Relaxed structures: Zn5In2S8

In Zn5In2S8, every S atom was replaced by O or Se. Each began in the structure of Zn5In2S8, and the atoms and the lattice relaxed within its symmetry.

Zn5In2O8 (I-4m2), relaxed in PBEsol (VASP):
{"group": "I-4m2", "cell": {"a": 6.48, "c": 9.574}, "sites": [["In", "4f", 0, 0.5, 0.5068], ["O", "8i", 0, 0.2438, 0.1275], ["O", "8i", 0, 0.2479, 0.6347], ["Zn", "2a", 0, 0, 0], ["Zn", "8h", 0.2449, 0.2551, 0.75]]}

Zn5In2O8 (I-4m2), relaxed in r2SCAN (VASP):
{"group": "I-4m2", "cell": {"a": 6.482, "c": 9.614}, "sites": [["In", "4f", 0, 0.5, 0.5064], ["O", "8i", 0, 0.2439, 0.1271], ["O", "8i", 0, 0.2502, 0.6355], ["Zn", "2a", 0, 0, 0], ["Zn", "8h", 0.2454, 0.2546, 0.75]]}

Zn5In2Se8 (I-4m2), relaxed in PBEsol (VASP):
{"group": "I-4m2", "cell": {"a": 8.004, "c": 11.395}, "sites": [["In", "4f", 0, 0.5, 0.5122], ["Se", "8i", 0, 0.2197, 0.6213], ["Se", "8i", 0, 0.2425, 0.1313], ["Zn", "2a", 0, 0, 0], ["Zn", "8h", 0.2359, 0.2641, 0.75]]}

Zn5In2Se8 (I-4m2), relaxed in r2SCAN (VASP):
{"group": "I-4m2", "cell": {"a": 8.067, "c": 11.473}, "sites": [["In", "4f", 0, 0.5, 0.5112], ["Se", "8i", 0, 0.2243, 0.6227], ["Se", "8i", 0, 0.2427, 0.1308], ["Zn", "2a", 0, 0, 0], ["Zn", "8h", 0.2362, 0.2638, 0.75]]}

Zn5In2Se8 (I-4m2), held on the lattice of Zn5In2S8, relaxed in HSE06 (VASP):
{"group": "I-4m2", "cell": {"a": 7.73, "c": 11.009}, "sites": [["In", "4f", 0, 0.5, 0.5122], ["Se", "8i", 0, 0.2127, 0.6162], ["Se", "8i", 0, 0.2432, 0.1327], ["Zn", "2a", 0, 0, 0], ["Zn", "8h", 0.2339, 0.2661, 0.75]]}

Zn5In2Se8 (I-4m2), held on the lattice of Zn5In2S8, relaxed in PBEsol (VASP):
{"group": "I-4m2", "cell": {"a": 7.628, "c": 10.889}, "sites": [["In", "4f", 0, 0.5, 0.5133], ["Se", "8i", 0, 0.2063, 0.6146], ["Se", "8i", 0, 0.2423, 0.1341], ["Zn", "2a", 0, 0, 0], ["Zn", "8h", 0.2322, 0.2678, 0.75]]}

Zn5In2Se8 (I-4m2), held on the lattice of Zn5In2S8, relaxed in r2SCAN (VASP):
{"group": "I-4m2", "cell": {"a": 7.688, "c": 10.971}, "sites": [["In", "4f", 0, 0.5, 0.5131], ["Se", "8i", 0, 0.2112, 0.617], ["Se", "8i", 0, 0.2427, 0.1329], ["Zn", "2a", 0, 0, 0], ["Zn", "8h", 0.2342, 0.2658, 0.75]]}
